Relaxed structures: Fm-3m Pd(100) on Pm-3m ScPt3(100)

2 cells of Pd(100) on 1 of ScPt3(100), with [010] along [010]; the film is strained by +2.0% and +2.0% in the plane and −3.1% along its normal. The learned potential PET-MAD placed the film on the substrate, for up to three pairs of terminations. DFT then relaxed up to 6 Å on each side of the interface, with the rest of the substrate held and the rest of the film rigid, and the same atoms of each slab alone.

The interface (12 Pd, 9 Pt and 3 Sc atoms), relaxed in r2SCAN+rVV10:
24
Lattice="3.9734 0 0 0 3.9734 0 0 0 34.56" pbc="T T F"
Pt 0 1.985 6.728
Pt 1.986 3.972 6.728
Sc 0.002 0 8.582
Pt 1.986 1.986 8.644
Pt 0 1.986 10.607
Pt 1.986 3.973 10.607
Pt 1.986 1.987 12.582
Sc 0 3.973 12.574
Pt 1.986 0 14.544
Pt 3.973 1.987 14.544
Sc 0 0.001 16.529
Pt 1.985 1.987 16.52
Pd 1.985 0.001 18.452
Pd 3.972 1.988 18.452
Pd 1.984 1.988 20.35
Pd 3.971 0.002 20.388
Pd 1.984 0.002 22.253
Pd 3.971 1.988 22.253
Pd 3.971 0.002 24.111
Pd 1.984 1.988 24.111
Pd 1.984 0.002 25.979
Pd 3.971 1.989 25.979
Pd 3.971 0.002 27.837
Pd 1.984 1.988 27.837

The slab of Pm-3m ScPt3(100) alone (9 Pt and 3 Sc atoms), relaxed in r2SCAN+rVV10:
12
Lattice="3.9734 0 0 0 3.9734 0 0 0 23.04" pbc="T T F"
Pt 0 1.985 6.595
Pt 1.986 3.972 6.595
Sc 0.002 0 8.449
Pt 1.986 1.986 8.511
Pt 0 1.986 10.474
Pt 1.986 3.973 10.474
Sc 0 3.973 12.436
Pt 1.986 1.986 12.457
Pt 0 1.986 14.426
Pt 1.986 3.973 14.426
Pt 1.987 1.986 16.345
Sc 0 3.973 16.38

The strained slab of Fm-3m Pd(100) alone (12 Pd atoms), relaxed in r2SCAN+rVV10:
12
Lattice="3.9734 0 0 0 3.9734 0 0 0 22.4" pbc="T T F"
Pd 1.982 0.003 6.549
Pd 3.969 1.99 6.549
Pd 3.969 0.003 8.419
Pd 1.982 1.99 8.419
Pd 1.982 0.002 10.275
Pd 3.969 1.989 10.275
Pd 3.969 0.002 12.134
Pd 1.982 1.988 12.134
Pd 1.982 0.002 14.002
Pd 3.969 1.989 14.002
Pd 3.969 0.002 15.86
Pd 1.982 1.988 15.86

The interface (12 Pd, 9 Pt and 3 Sc atoms), relaxed in r2SCAN+rVV10:
24
Lattice="3.9734 0 0 0 3.9734 0 0 0 34.56" pbc="T T F"
Sc 0 3.972 6.692
Pt 1.984 1.986 6.768
Pt 1.986 0.001 8.713
Pt 0.001 1.986 8.713
Pt 1.987 1.988 10.71
Sc 3.971 3.972 10.709
Pt 1.985 0 12.686
Pt 3.972 1.986 12.687
Pt 1.985 1.986 14.651
Sc 3.972 3.973 14.67
Pt 3.972 1.986 16.596
Pt 1.985 3.973 16.596
Pd 1.985 1.986 18.501
Pd 3.972 3.972 18.562
Pd 3.971 1.985 20.418
Pd 1.985 3.972 20.418
Pd 1.985 1.985 22.289
Pd 3.972 3.972 22.277
Pd 3.972 1.985 24.142
Pd 1.985 3.972 24.142
Pd 1.985 1.985 26.01
Pd 3.972 3.972 26.01
Pd 3.972 1.985 27.867
Pd 1.985 3.972 27.867

The slab of Pm-3m ScPt3(100) alone (9 Pt and 3 Sc atoms), relaxed in r2SCAN+rVV10:
12
Lattice="3.9734 0 0 0 3.9734 0 0 0 23.04" pbc="T T F"
Sc 0 3.972 6.592
Pt 1.984 1.986 6.668
Pt 1.986 0.001 8.612
Pt 0.001 1.986 8.613
Pt 1.987 1.988 10.61
Sc 3.971 3.972 10.608
Pt 1.986 0 12.581
Pt 3.973 1.987 12.581
Pt 1.986 1.987 14.541
Sc 3.973 0 14.61
Pt 1.986 0 16.434
Pt 3.973 1.987 16.434
